Relaxed structures from a DFT study of the reaction O-TaCl4* + BH3 → O-TaHCl3* + BH2Cl (ligand swap with a co-reactant; following O-H* + TaCl5 → O-TaCl4* + HCl; the grafted Ta is bonded to one O and one OH of the surface) on α-cristobalite SiO2(101) with 4.9 single silanols per nm²

They can include metastable forms and reference structures, such as a clean host or a free molecule. Learned potentials proposed many of the starting structures, and made any amorphous part.

A slab (BCl4H18O64Si32Ta), relaxed in r2SCAN+rVV10 with the first 40 atoms held:
120
Lattice="12.8567 0 0 -2.0524 12.6918 0 0 0 27.5" pbc="T T F"
H 7.08 2.814 6
H 3.353 5.987 6
H -0.375 9.16 6
H 8.755 12.333 6
H 1.73 0.184 6.474
H 10.859 3.357 6.474
H 7.132 6.53 6.474
H 3.405 9.703 6.474
O 5.86 1.102 7.332
O 2.133 4.275 7.332
O 11.262 7.448 7.332
O 7.535 10.621 7.332
Si 6.589 2.542 7.355
Si 2.862 5.715 7.355
Si -0.866 8.888 7.355
Si 8.264 12.061 7.355
Si 2.254 0.295 7.843
O 9.267 0.518 7.773
Si 11.383 3.467 7.843
O 5.539 3.691 7.773
Si 7.656 6.64 7.843
O 1.812 6.864 7.773
Si 3.929 9.813 7.843
O 10.941 10.037 7.773
O 0 2.816 7.898
O 9.129 5.989 7.898
O 5.402 9.162 7.898
O 1.675 12.335 7.898
Si 5.232 0.017 8.345
O 2.383 1.84 8.29
Si 1.505 3.19 8.345
O 11.512 5.013 8.29
Si 10.634 6.363 8.345
O 7.785 8.186 8.29
Si 6.907 9.536 8.345
O 4.058 11.358 8.29
O 7.806 2.577 8.414
O 4.078 5.75 8.414
O 0.351 8.923 8.414
O 9.481 12.096 8.414
Si 10.773 11.239 8.846
Si 9.107 1.719 8.852
O 10.408 2.676 8.863
Si 5.379 4.893 8.854
O 6.68 5.848 8.863
Si 1.65 8.064 8.852
O 2.95 9.024 8.866
O -0.771 12.183 8.868
O 5.245 0.625 9.845
O 1.531 3.826 9.826
O 10.67 7.01 9.82
O 6.936 10.18 9.821
O 8.929 1.143 10.348
O 10.506 10.67 10.332
O 5.2 4.324 10.356
O 1.465 7.485 10.351
O 0.155 2.101 11.244
O 9.252 5.308 11.218
O 5.494 8.502 11.224
Si 4.635 0.402 11.321
Si 0.891 3.544 11.276
Si 10.015 6.735 11.264
Si 6.28 9.92 11.266
O 1.772 11.683 11.324
O -0.157 4.722 11.632
O 8.98 7.92 11.617
O 5.263 11.119 11.618
O 3.627 1.607 11.681
Si 11.039 10.82 11.847
Si 9.435 1.34 11.876
Si 5.707 4.53 11.883
Si 1.951 7.652 11.887
O -0.344 10.156 11.923
O 10.91 0.719 12.085
O 7.179 3.913 12.105
O 3.436 7.074 12.112
O 9.561 2.903 12.262
O 5.824 6.096 12.265
O 2.04 9.221 12.295
Si 1.161 10.562 12.297
O -1.638 12.365 12.287
O 5.804 0.393 12.433
Si 12.455 1.07 12.374
O 2.063 3.593 12.387
Si 8.726 4.279 12.362
O 11.185 6.754 12.381
Si 4.979 7.465 12.365
O 7.446 9.922 12.385
O 8.392 0.566 12.828
Si 3.39 2.767 12.794
O 4.669 3.754 12.849
Si -0.372 5.87 12.758
O 0.921 6.841 12.828
Si 8.751 9.047 12.759
O 10.035 10.03 12.834
Si 5.089 12.234 12.789
O -0.208 1.759 13.835
O 8.937 4.978 13.82
O 5.17 8.168 13.824
O 1.179 11.177 13.828
O 3.021 2.14 14.243
H 9.831 4.919 14.184
O -0.741 5.186 14.187
H 6.064 8.14 14.191
O 8.392 8.34 14.179
O 4.911 11.531 14.231
H 0.658 1.653 14.25
H 4.948 10.571 14.283
H -0.326 4.344 14.401
H 8.771 7.472 14.356
H 3.669 1.649 14.76
Cl -0.468 9.107 15.436
Ta 0.884 10.973 15.64
Cl 2.748 9.398 15.965
Cl -0.921 12.28 16.147
Cl 2.344 12.64 16.359
H 0.973 10.391 17.545
B 1.942 9.593 17.748
H 1.47 8.54 18.034
H 2.736 10.152 18.433

A slab (BCl4H18O64Si32Ta), relaxed in r2SCAN+rVV10 with the first 40 atoms held:
120
Lattice="12.8567 0 0 -2.0524 12.6918 0 0 0 27.5" pbc="T T F"
H 7.08 2.814 6
H 3.353 5.987 6
H -0.375 9.16 6
H 8.755 12.333 6
H 1.73 0.184 6.474
H 10.859 3.357 6.474
H 7.132 6.53 6.474
H 3.405 9.703 6.474
O 5.86 1.102 7.332
O 2.133 4.275 7.332
O 11.262 7.448 7.332
O 7.535 10.621 7.332
Si 6.589 2.542 7.355
Si 2.862 5.715 7.355
Si -0.866 8.888 7.355
Si 8.264 12.061 7.355
Si 2.254 0.295 7.843
O 9.267 0.518 7.773
Si 11.383 3.467 7.843
O 5.539 3.691 7.773
Si 7.656 6.64 7.843
O 1.812 6.864 7.773
Si 3.929 9.813 7.843
O 10.941 10.037 7.773
O 0 2.816 7.898
O 9.129 5.989 7.898
O 5.402 9.162 7.898
O 1.675 12.335 7.898
Si 5.232 0.017 8.345
O 2.383 1.84 8.29
Si 1.505 3.19 8.345
O 11.512 5.013 8.29
Si 10.634 6.363 8.345
O 7.785 8.186 8.29
Si 6.907 9.536 8.345
O 4.058 11.358 8.29
O 7.806 2.577 8.414
O 4.078 5.75 8.414
O 0.351 8.923 8.414
O 9.481 12.096 8.414
Si 1.646 8.062 8.846
Si 10.776 11.24 8.844
Si 9.106 1.719 8.852
O 10.409 2.674 8.863
Si 5.379 4.894 8.854
O 6.681 5.848 8.863
O 2.95 9.018 8.868
O -0.77 12.186 8.866
O 5.252 0.625 9.844
O 1.549 3.825 9.825
O 10.669 7.01 9.82
O 6.947 10.153 9.835
O 8.916 1.149 10.349
O 1.413 7.466 10.328
O 10.54 10.67 10.334
O 5.195 4.338 10.36
O 0.165 2.095 11.221
O 9.284 5.295 11.227
Si 4.665 0.385 11.326
Si 0.912 3.529 11.274
Si 10.037 6.728 11.274
O 5.524 8.484 11.268
Si 6.328 9.893 11.301
O 1.83 11.65 11.332
O -0.139 4.7 11.635
O 9.001 7.905 11.646
O 3.637 1.569 11.699
O 5.313 11.095 11.655
Si 1.947 7.603 11.845
Si 11.078 10.832 11.846
Si 9.448 1.332 11.87
Si 5.713 4.522 11.886
O -0.305 10.163 11.943
O 10.925 0.704 12.033
O 3.427 6.98 11.976
O 7.189 3.908 12.075
Si 12.462 1.067 12.349
O 9.57 2.892 12.273
O 5.808 6.077 12.323
Si 4.934 7.435 12.343
O 2.07 9.167 12.262
Si 1.215 10.524 12.294
O -1.604 12.379 12.278
O 5.845 0.393 12.424
O 2.08 3.56 12.391
Si 8.733 4.269 12.36
O 11.221 6.744 12.375
O 7.491 9.876 12.419
O 8.427 0.55 12.841
Si 3.408 2.739 12.802
O 4.688 3.724 12.848
Si -0.353 5.843 12.762
O 0.948 6.808 12.831
Si 8.822 9.032 12.803
O 10.075 10.057 12.832
Si 5.118 12.225 12.804
O -0.23 1.777 13.804
O 8.89 4.967 13.823
O 5.03 8.207 13.774
O 1.289 11.105 13.839
H 9.781 4.988 14.196
O -0.714 5.159 14.191
H 0.529 1.507 14.335
O 3.075 2.13 14.267
H 8.451 7.433 14.312
O 8.712 8.357 14.263
H 5.059 10.608 14.343
O 4.883 11.55 14.251
H -0.361 4.279 14.362
H 4.617 7.817 14.548
H 3.761 1.699 14.785
Cl -0.453 8.966 15.22
Ta 1.04 10.898 15.653
Cl -0.892 12.159 15.89
Cl 2.725 9.351 16.056
Cl 2.297 12.569 16.594
B -0.399 9.127 17.164
H 0.373 10.129 17.348
H -1.481 9.455 17.53
H 0.17 8.176 17.592

A slab (BCl4H18O64Si32Ta), relaxed in r2SCAN+rVV10 with the first 40 atoms held:
120
Lattice="12.8567 0 0 -2.0524 12.6918 0 0 0 27.5" pbc="T T F"
H 7.08 2.814 6
H 3.353 5.987 6
H -0.375 9.16 6
H 8.755 12.333 6
H 1.73 0.184 6.474
H 10.859 3.357 6.474
H 7.132 6.53 6.474
H 3.405 9.703 6.474
O 5.86 1.102 7.332
O 2.133 4.275 7.332
O 11.262 7.448 7.332
O 7.535 10.621 7.332
Si 6.589 2.542 7.355
Si 2.862 5.715 7.355
Si -0.866 8.888 7.355
Si 8.264 12.061 7.355
Si 2.254 0.295 7.843
O 9.267 0.518 7.773
Si 11.383 3.467 7.843
O 5.539 3.691 7.773
Si 7.656 6.64 7.843
O 1.812 6.864 7.773
Si 3.929 9.813 7.843
O 10.941 10.037 7.773
O 0 2.816 7.898
O 9.129 5.989 7.898
O 5.402 9.162 7.898
O 1.675 12.335 7.898
Si 5.232 0.017 8.345
O 2.383 1.84 8.29
Si 1.505 3.19 8.345
O 11.512 5.013 8.29
Si 10.634 6.363 8.345
O 7.785 8.186 8.29
Si 6.907 9.536 8.345
O 4.058 11.358 8.29
O 7.806 2.577 8.414
O 4.078 5.75 8.414
O 0.351 8.923 8.414
O 9.481 12.096 8.414
Si 1.647 8.063 8.845
Si 9.105 1.718 8.861
O 10.407 2.672 8.865
Si 5.377 4.893 8.857
O 6.681 5.846 8.864
O 2.951 9.02 8.865
Si 10.786 11.238 8.857
O -0.775 12.201 8.861
O 5.198 0.675 9.819
O 1.517 3.854 9.807
O 10.641 6.998 9.826
O 6.966 10.168 9.826
O 1.422 7.464 10.324
O 8.911 1.156 10.37
O 5.178 4.351 10.369
O 10.661 10.664 10.363
O 0.061 2.186 11.217
Si 0.829 3.612 11.237
O 5.493 8.502 11.214
Si 4.564 0.451 11.281
O 9.208 5.329 11.261
Si 9.979 6.757 11.275
Si 6.31 9.901 11.268
O 1.717 11.73 11.302
O -0.205 4.806 11.563
O 8.961 7.964 11.613
O 5.275 11.104 11.583
O 3.577 1.655 11.689
Si 1.916 7.669 11.847
Si 9.385 1.347 11.913
Si 5.647 4.556 11.908
Si -1.764 10.902 11.911
O 3.394 7.048 12.036
O 10.868 0.768 12.147
O 7.114 3.937 12.139
O 2.054 9.245 12.184
O 5.791 0.422 12.33
O 9.46 2.906 12.318
O 1.996 3.667 12.346
O 5.765 6.116 12.322
Si 4.917 7.486 12.332
O -0.297 10.307 12.259
O -1.657 12.475 12.254
Si 12.417 1.157 12.375
Si 8.659 4.306 12.402
O 11.144 6.793 12.395
O 7.435 9.911 12.42
Si 1.27 10.631 12.403
Si -0.405 5.909 12.737
Si 5.022 12.234 12.701
Si 3.3 2.824 12.788
O 0.878 6.895 12.811
Si 8.787 9.08 12.786
O 10.013 10.133 12.822
O 8.357 0.504 12.858
O 4.593 3.79 12.866
O 5.112 8.311 13.729
O -0.205 1.861 13.823
O 8.844 5.01 13.857
O 1.725 11.236 13.863
O -0.734 5.173 14.147
H 4.984 10.462 14.081
O 4.615 11.365 14.082
H 0.694 1.812 14.182
O 2.841 2.226 14.222
H 9.74 5.023 14.219
O 8.67 8.388 14.236
H -0.38 4.287 14.29
H 8.485 7.444 14.277
H 4.822 7.91 14.556
H 2.327 8.028 14.596
H 3.496 1.803 14.794
H 3.279 9.708 14.918
Cl 5.528 0.981 15.286
B 2.766 8.684 15.485
Ta 2.674 11.468 15.49
H 3.617 8.237 16.199
Cl 1.379 9.476 16.458
Cl 0.94 12.489 16.646
Cl 4.214 11.038 17.161

A slab (BCl4H18O64Si32Ta), relaxed in r2SCAN+rVV10 with the first 40 atoms held:
120
Lattice="12.8567 0 0 -2.0524 12.6918 0 0 0 27.5" pbc="T T F"
H 7.08 2.814 6
H 3.353 5.987 6
H -0.375 9.16 6
H 8.755 12.333 6
H 1.73 0.184 6.474
H 10.859 3.357 6.474
H 7.132 6.53 6.474
H 3.405 9.703 6.474
O 5.86 1.102 7.332
O 2.133 4.275 7.332
O 11.262 7.448 7.332
O 7.535 10.621 7.332
Si 6.589 2.542 7.355
Si 2.862 5.715 7.355
Si -0.866 8.888 7.355
Si 8.264 12.061 7.355
Si 2.254 0.294 7.843
O 9.266 0.518 7.774
Si 11.383 3.467 7.843
O 5.539 3.691 7.774
Si 7.656 6.64 7.843
O 1.812 6.864 7.774
Si 3.929 9.813 7.843
O 10.942 10.037 7.774
O 0 2.816 7.898
O 9.129 5.989 7.898
O 5.402 9.162 7.898
O 1.675 12.335 7.898
Si 5.232 0.017 8.345
O 2.383 1.84 8.29
Si 1.505 3.19 8.345
O 11.512 5.013 8.29
Si 10.634 6.363 8.345
O 7.785 8.186 8.29
Si 6.907 9.536 8.345
O 4.058 11.358 8.29
O 7.806 2.577 8.414
O 4.078 5.75 8.414
O 0.351 8.923 8.414
O 9.48 12.096 8.414
Si 1.656 8.063 8.849
Si 9.104 1.716 8.852
O 10.406 2.673 8.866
Si 5.378 4.89 8.853
O 6.677 5.852 8.863
O 2.95 9.03 8.862
Si 10.784 11.236 8.862
O -0.775 12.197 8.862
O 5.23 0.683 9.817
O 1.485 3.857 9.806
O 10.592 7.017 9.822
O 6.924 10.24 9.79
O 8.903 1.111 10.34
O 5.207 4.298 10.346
O 1.524 7.453 10.337
O 10.664 10.658 10.377
O 5.539 8.571 11.235
Si 6.26 10.014 11.229
Si 4.55 0.538 11.267
O 0.066 2.284 11.346
Si 0.84 3.705 11.276
Si 10.007 6.83 11.315
O 1.664 11.842 11.299
O 9.202 5.431 11.394
O 3.598 1.78 11.612
O -0.154 4.932 11.592
O 5.194 11.185 11.557
O 8.989 8.05 11.68
Si 9.418 1.348 11.859
Si 5.718 4.545 11.867
Si 2.005 7.745 11.857
Si -1.735 10.942 11.914
O 10.882 0.723 12.087
O 7.172 3.909 12.125
O 2.106 9.346 12.072
O 9.534 2.913 12.185
O 5.867 6.128 12.152
O 3.486 7.173 12.169
O -1.627 12.518 12.201
O 2.058 3.795 12.327
Si 5.051 7.495 12.345
O 7.451 10.12 12.314
O -0.276 10.341 12.281
O 5.74 0.497 12.372
Si 12.404 1.171 12.409
Si 8.719 4.283 12.441
O 11.228 6.919 12.355
Si 1.291 10.694 12.369
Si 8.751 9.253 12.723
Si 5.002 12.331 12.676
O 8.362 0.56 12.832
Si 3.333 2.914 12.756
Si -0.331 6.045 12.773
O 0.961 7.021 12.838
O 4.651 3.849 12.864
O 10.043 10.189 12.874
O 5.494 8.121 13.795
O 1.8 11.249 13.837
O 12.502 1.721 13.921
O 9.061 4.694 13.957
O 4.664 11.54 14.117
O 2.871 2.257 14.157
O -0.499 5.373 14.224
H 7.266 8.52 14.228
O 8.24 8.66 14.195
H 0.507 1.996 14.257
H 8.808 5.542 14.37
H 4.795 8.295 14.446
H 11.488 5.028 14.457
H 3.51 1.779 14.704
H 10.064 7.413 14.669
H 5.393 11.44 14.746
B 9.027 7.66 15.225
Cl 2.833 8.826 15.19
H 8.261 6.718 15.323
Ta 2.75 11.177 15.466
Cl 5.076 0.804 15.745
H 9.138 8.262 16.256
Cl 4.558 10.869 16.95
Cl 1.02 11.088 16.899

A slab (Cl3H16O64Si32Ta), relaxed in r2SCAN+rVV10 with the first 40 atoms held:
116
Lattice="12.8567 0 0 -2.0524 12.6918 0 0 0 27.5" pbc="T T F"
H 7.08 2.814 6
H 3.353 5.987 6
H -0.375 9.16 6
H 8.755 12.333 6
H 1.73 0.184 6.474
H 10.859 3.357 6.474
H 7.132 6.53 6.474
H 3.405 9.703 6.474
O 5.86 1.102 7.332
O 2.133 4.275 7.332
O 11.262 7.448 7.332
O 7.535 10.621 7.332
Si 6.589 2.542 7.355
Si 2.862 5.715 7.355
Si -0.866 8.888 7.355
Si 8.264 12.061 7.355
Si 2.254 0.295 7.843
O 9.267 0.518 7.773
Si 11.383 3.467 7.843
O 5.539 3.691 7.773
Si 7.656 6.64 7.843
O 1.812 6.864 7.773
Si 3.929 9.813 7.843
O 10.941 10.037 7.773
O 0 2.816 7.898
O 9.129 5.989 7.898
O 5.402 9.162 7.898
O 1.675 12.335 7.898
Si 5.232 0.017 8.345
O 2.383 1.84 8.29
Si 1.505 3.19 8.345
O 11.512 5.013 8.29
Si 10.634 6.363 8.345
O 7.785 8.186 8.29
Si 6.907 9.536 8.345
O 4.058 11.358 8.29
O 7.806 2.577 8.414
O 4.078 5.75 8.414
O 0.351 8.923 8.414
O 9.481 12.096 8.414
Si 1.651 8.063 8.849
Si 9.105 1.718 8.858
O 10.407 2.673 8.864
Si 5.378 4.894 8.855
O 6.681 5.849 8.863
O 2.95 9.024 8.863
Si 10.782 11.237 8.856
O -0.775 12.196 8.862
O 5.215 0.665 9.825
O 1.506 3.841 9.817
O 10.644 7.004 9.824
O 6.949 10.196 9.811
O 1.47 7.459 10.336
O 8.91 1.15 10.363
O 5.191 4.341 10.362
O 10.616 10.66 10.357
O 5.439 8.548 11.183
Si 6.246 9.95 11.232
Si 4.538 0.48 11.276
O 0.023 2.215 11.254
Si 0.814 3.63 11.253
O 9.187 5.359 11.263
Si 9.966 6.781 11.267
O 1.648 11.785 11.284
O 5.225 11.166 11.536
O 3.577 1.723 11.627
O -0.193 4.852 11.568
O 8.949 7.996 11.583
Si 9.364 1.36 11.908
Si 5.65 4.585 11.898
Si 1.923 7.722 11.868
Si 11.048 10.898 11.904
O 2.024 9.307 12.149
O 10.838 0.771 12.173
O 7.11 3.965 12.172
O 5.782 6.157 12.25
O 3.399 7.143 12.162
O -0.345 10.299 12.227
O -1.698 12.472 12.24
O 9.458 2.925 12.286
O 5.726 0.446 12.376
Si 12.388 1.159 12.391
O 1.974 3.676 12.375
Si 8.662 4.324 12.404
O 11.123 6.826 12.397
Si 4.948 7.531 12.356
O 7.382 9.969 12.381
Si 1.213 10.675 12.382
Si -0.408 5.961 12.735
Si 8.711 9.113 12.737
Si 4.982 12.263 12.695
O 8.31 0.545 12.845
Si 3.305 2.85 12.77
O 0.864 6.959 12.823
O 9.97 10.123 12.829
O 4.577 3.845 12.853
O 5.218 8.278 13.782
O 1.621 11.279 13.841
O -0.218 1.825 13.854
O 8.905 5.007 13.863
O -0.75 5.231 14.148
O 8.354 8.388 14.149
H 4.954 10.465 14.059
O 4.627 11.383 14.066
H 0.686 1.779 14.194
O 2.909 2.19 14.193
H 9.807 4.951 14.207
H 6.104 8.179 14.159
H -0.315 4.396 14.349
H 8.756 7.533 14.337
H 3.595 1.74 14.711
H 3.122 9.657 14.746
Ta 2.672 11.189 15.43
Cl 5.327 0.775 15.604
Cl 0.87 10.793 16.738
Cl 4.196 10.46 17.017

A slab (Cl3H16O64Si32Ta), relaxed in r2SCAN+rVV10 with the first 40 atoms held:
116
Lattice="12.8567 0 0 -2.0524 12.6918 0 0 0 27.5" pbc="T T F"
H 7.08 2.814 6
H 3.353 5.987 6
H -0.375 9.16 6
H 8.755 12.333 6
H 1.73 0.184 6.474
H 10.859 3.357 6.474
H 7.132 6.53 6.474
H 3.405 9.703 6.474
O 5.86 1.102 7.332
O 2.133 4.275 7.332
O 11.262 7.448 7.332
O 7.535 10.621 7.332
Si 6.589 2.542 7.355
Si 2.862 5.715 7.355
Si -0.866 8.888 7.355
Si 8.264 12.061 7.355
Si 2.254 0.295 7.843
O 9.267 0.518 7.773
Si 11.383 3.467 7.843
O 5.539 3.691 7.773
Si 7.656 6.64 7.843
O 1.812 6.864 7.773
Si 3.929 9.813 7.843
O 10.941 10.037 7.773
O 0 2.816 7.898
O 9.129 5.989 7.898
O 5.402 9.162 7.898
O 1.675 12.335 7.898
Si 5.232 0.017 8.345
O 2.383 1.84 8.29
Si 1.505 3.19 8.345
O 11.512 5.013 8.29
Si 10.634 6.363 8.345
O 7.785 8.186 8.29
Si 6.907 9.536 8.345
O 4.058 11.358 8.29
O 7.806 2.577 8.414
O 4.078 5.75 8.414
O 0.351 8.923 8.414
O 9.481 12.096 8.414
Si 1.647 8.062 8.846
Si 9.105 1.718 8.858
O 10.407 2.673 8.864
Si 5.377 4.894 8.855
O 6.681 5.846 8.864
O 2.951 9.018 8.866
Si 10.784 11.239 8.853
O -0.774 12.198 8.861
O 5.229 0.661 9.827
O 1.526 3.847 9.812
O 10.633 7 9.827
O 6.964 10.166 9.826
O 1.425 7.452 10.323
O 8.913 1.152 10.364
O 5.174 4.348 10.363
O 10.632 10.668 10.356
O 0.041 2.199 11.215
Si 0.833 3.612 11.243
O 5.483 8.507 11.22
Si 4.569 0.444 11.28
O 9.202 5.348 11.28
Si 9.978 6.773 11.283
Si 6.294 9.91 11.263
O 1.708 11.731 11.275
O -0.181 4.823 11.567
O 8.966 7.986 11.624
O 5.266 11.125 11.558
O 3.586 1.664 11.651
Si 1.909 7.674 11.848
Si 9.383 1.355 11.905
Si 5.647 4.558 11.9
Si 11.078 10.912 11.896
O 7.111 3.933 12.128
O 3.384 7.054 12.065
O 10.861 0.766 12.15
O 2.041 9.25 12.166
O -0.317 10.295 12.207
O -1.655 12.485 12.237
O 9.466 2.916 12.297
O 5.763 6.12 12.305
Si 4.911 7.488 12.339
O 5.758 0.413 12.38
Si 12.409 1.161 12.368
O 1.99 3.637 12.367
Si 8.654 4.308 12.405
O 11.152 6.802 12.393
O 7.413 9.916 12.423
Si 1.246 10.633 12.371
Si -0.399 5.919 12.744
Si 5.02 12.239 12.698
O 8.342 0.527 12.846
Si 3.313 2.806 12.775
O 0.879 6.913 12.833
Si 8.779 9.107 12.791
O 9.998 10.166 12.825
O 4.591 3.793 12.857
O 5.118 8.293 13.746
O -0.209 1.86 13.82
O 1.655 11.239 13.834
O 8.811 4.98 13.874
O -0.726 5.173 14.148
H 5.066 10.482 14.09
O 4.669 11.371 14.08
H 0.69 1.805 14.176
O 2.909 2.164 14.206
H 9.707 5.066 14.226
H -0.412 4.268 14.263
O 8.699 8.441 14.255
H 8.267 7.588 14.35
H 4.585 8.061 14.512
H 3.584 1.701 14.723
H 3.136 9.597 14.7
Ta 2.705 11.128 15.415
Cl 5.32 0.712 15.649
Cl 0.921 10.691 16.728
Cl 4.247 10.348 16.972

A slab (Cl3H16O64Si32Ta), relaxed in r2SCAN+rVV10 with the first 40 atoms held:
116
Lattice="12.8567 0 0 -2.0524 12.6918 0 0 0 27.5" pbc="T T F"
H 7.08 2.814 6
H 3.353 5.987 6
H -0.375 9.16 6
H 8.755 12.333 6
H 1.73 0.184 6.474
H 10.859 3.357 6.474
H 7.132 6.53 6.474
H 3.405 9.703 6.474
O 5.86 1.102 7.332
O 2.133 4.275 7.332
O 11.262 7.448 7.332
O 7.535 10.621 7.332
Si 6.589 2.542 7.355
Si 2.862 5.715 7.355
Si -0.866 8.888 7.355
Si 8.264 12.061 7.355
Si 2.254 0.295 7.843
O 9.267 0.518 7.773
Si 11.383 3.467 7.843
O 5.539 3.691 7.773
Si 7.656 6.64 7.843
O 1.812 6.864 7.773
Si 3.929 9.813 7.843
O 10.941 10.037 7.773
O 0 2.816 7.898
O 9.129 5.989 7.898
O 5.402 9.162 7.898
O 1.675 12.335 7.898
Si 5.232 0.017 8.345
O 2.383 1.84 8.29
Si 1.505 3.19 8.345
O 11.512 5.013 8.29
Si 10.634 6.363 8.345
O 7.785 8.186 8.29
Si 6.907 9.536 8.345
O 4.058 11.358 8.29
O 7.806 2.577 8.414
O 4.078 5.75 8.414
O 0.351 8.923 8.414
O 9.481 12.096 8.414
Si 1.646 8.062 8.846
Si 9.105 1.717 8.859
O 10.407 2.673 8.865
Si 5.377 4.893 8.853
O 6.681 5.846 8.863
O 2.95 9.019 8.866
Si 10.784 11.239 8.852
O -0.773 12.198 8.862
O 5.215 0.671 9.818
O 1.535 3.844 9.814
O 10.643 6.996 9.828
O 6.943 10.183 9.825
O 1.42 7.461 10.326
O 8.919 1.145 10.366
O 5.181 4.332 10.355
O 10.638 10.664 10.355
O 0.092 2.167 11.219
O 5.529 8.475 11.199
Si 4.598 0.442 11.284
Si 0.86 3.593 11.251
O 9.25 5.319 11.286
Si 10.008 6.753 11.291
Si 6.312 9.891 11.277
O 1.794 11.701 11.32
O -0.171 4.785 11.585
O 8.988 7.953 11.642
O 5.264 11.073 11.649
O 3.585 1.63 11.675
Si 1.941 7.641 11.844
Si 9.417 1.332 11.901
Si 5.679 4.533 11.884
Si -1.741 10.885 11.889
O 3.418 7.013 12.008
O 10.899 0.741 12.121
O 7.144 3.903 12.091
O 2.088 9.208 12.211
O -0.271 10.27 12.165
O 5.834 0.477 12.325
O 9.5 2.889 12.307
O 5.802 6.092 12.29
Si 4.941 7.456 12.311
O -1.617 12.454 12.252
Si 12.444 1.131 12.366
O 2.021 3.632 12.373
Si 8.681 4.28 12.4
O 11.193 6.792 12.39
O 7.46 9.906 12.407
Si 1.289 10.593 12.388
Si 5.037 12.255 12.719
Si 3.34 2.797 12.782
O 4.63 3.765 12.845
Si -0.371 5.896 12.752
O 0.925 6.868 12.833
Si 8.813 9.09 12.794
O 10.053 10.125 12.826
O 8.398 0.492 12.858
O 5.126 8.259 13.713
O -0.195 1.829 13.822
O 8.806 4.946 13.874
O 1.653 11.148 13.879
O 4.576 11.511 14.147
H 0.697 1.768 14.194
O 2.957 2.176 14.23
H 9.694 5.054 14.238
O -0.707 5.168 14.163
H -0.391 4.266 14.292
O 8.719 8.447 14.269
H 4.995 10.647 14.296
H 8.196 7.65 14.387
H 4.548 8.084 14.463
H 4.928 0.483 14.691
H 3.623 1.613 14.654
Ta 2.586 11.62 15.46
Cl 3.296 9.422 15.934
Cl 0.691 12.117 16.577
Cl 3.985 12.537 17.066

A slab (Cl3H16O64Si32Ta), relaxed in r2SCAN+rVV10 with the first 40 atoms held:
116
Lattice="12.8567 0 0 -2.0524 12.6918 0 0 0 27.5" pbc="T T F"
H 7.08 2.814 6
H 3.353 5.987 6
H -0.375 9.16 6
H 8.755 12.333 6
H 1.73 0.184 6.474
H 10.859 3.357 6.474
H 7.132 6.53 6.474
H 3.405 9.703 6.474
O 5.86 1.102 7.332
O 2.133 4.275 7.332
O 11.262 7.448 7.332
O 7.535 10.621 7.332
Si 6.589 2.542 7.355
Si 2.862 5.715 7.355
Si -0.866 8.888 7.355
Si 8.264 12.061 7.355
Si 2.254 0.294 7.843
O 9.266 0.518 7.774
Si 11.383 3.467 7.843
O 5.539 3.691 7.774
Si 7.656 6.64 7.843
O 1.812 6.864 7.774
Si 3.929 9.813 7.843
O 10.942 10.037 7.774
O 0 2.816 7.898
O 9.129 5.989 7.898
O 5.402 9.162 7.898
O 1.675 12.335 7.898
Si 5.232 0.017 8.345
O 2.383 1.84 8.29
Si 1.505 3.19 8.345
O 11.512 5.013 8.29
Si 10.634 6.363 8.345
O 7.785 8.186 8.29
Si 6.907 9.536 8.345
O 4.058 11.358 8.29
O 7.806 2.577 8.414
O 4.078 5.75 8.414
O 0.351 8.923 8.414
O 9.48 12.096 8.414
Si 1.65 8.061 8.845
Si 9.108 1.72 8.851
O 10.408 2.676 8.863
Si 5.376 4.891 8.85
O 6.677 5.848 8.864
O 2.948 9.024 8.865
Si 10.785 11.238 8.854
O -0.774 12.198 8.861
O 5.239 0.669 9.824
O 1.524 3.859 9.809
O 10.625 7.016 9.822
O 6.907 10.172 9.83
O 5.179 4.291 10.336
O 1.462 7.429 10.318
O 8.937 1.14 10.351
O 10.645 10.663 10.359
O 0.062 2.238 11.245
Si 4.566 0.49 11.273
Si 0.846 3.654 11.252
O 9.175 5.427 11.313
Si 9.974 6.834 11.288
O 5.433 8.586 11.327
Si 6.264 9.97 11.293
O 1.71 11.777 11.292
O 3.58 1.713 11.617
O -0.162 4.868 11.577
O 8.986 8.068 11.62
O 5.26 11.208 11.613
Si 1.951 7.678 11.838
Si 9.437 1.408 11.871
Si 5.686 4.537 11.855
Si -1.754 10.924 11.894
O 7.142 3.891 12.087
O 3.416 7.064 12.108
O 2.076 9.269 12.09
O 10.894 0.782 12.151
O 9.548 2.977 12.197
O 5.831 6.113 12.155
O -0.291 10.307 12.216
O -1.62 12.501 12.203
Si 1.276 10.634 12.346
O 5.743 0.485 12.39
Si 12.443 1.173 12.375
O 2.015 3.692 12.367
Si 8.668 4.323 12.391
O 11.163 6.858 12.382
Si 4.962 7.447 12.387
O 7.428 10.014 12.407
Si -0.389 5.978 12.742
Si 5.043 12.372 12.704
O 8.371 0.646 12.837
Si 3.333 2.848 12.758
O 4.624 3.816 12.843
O 0.895 6.965 12.829
Si 8.773 9.181 12.791
O 10.03 10.195 12.847
O -0.172 1.822 13.847
O 1.73 11.173 13.832
O 8.781 4.895 13.897
O 5.282 7.923 13.904
H 0.737 1.801 14.177
O 2.932 2.182 14.18
H 9.654 5.123 14.238
O -0.73 5.262 14.158
O 4.736 11.684 14.188
H -0.337 4.406 14.349
H 4.663 8.537 14.33
O 8.62 8.528 14.256
H 7.8 8.06 14.446
H 3.43 9.618 14.431
H 3.587 1.693 14.697
H 5.489 11.349 14.693
Ta 2.796 10.957 15.374
Cl 4.985 0.532 15.978
Cl 1.179 9.979 16.593
Cl 4.527 10.251 16.793
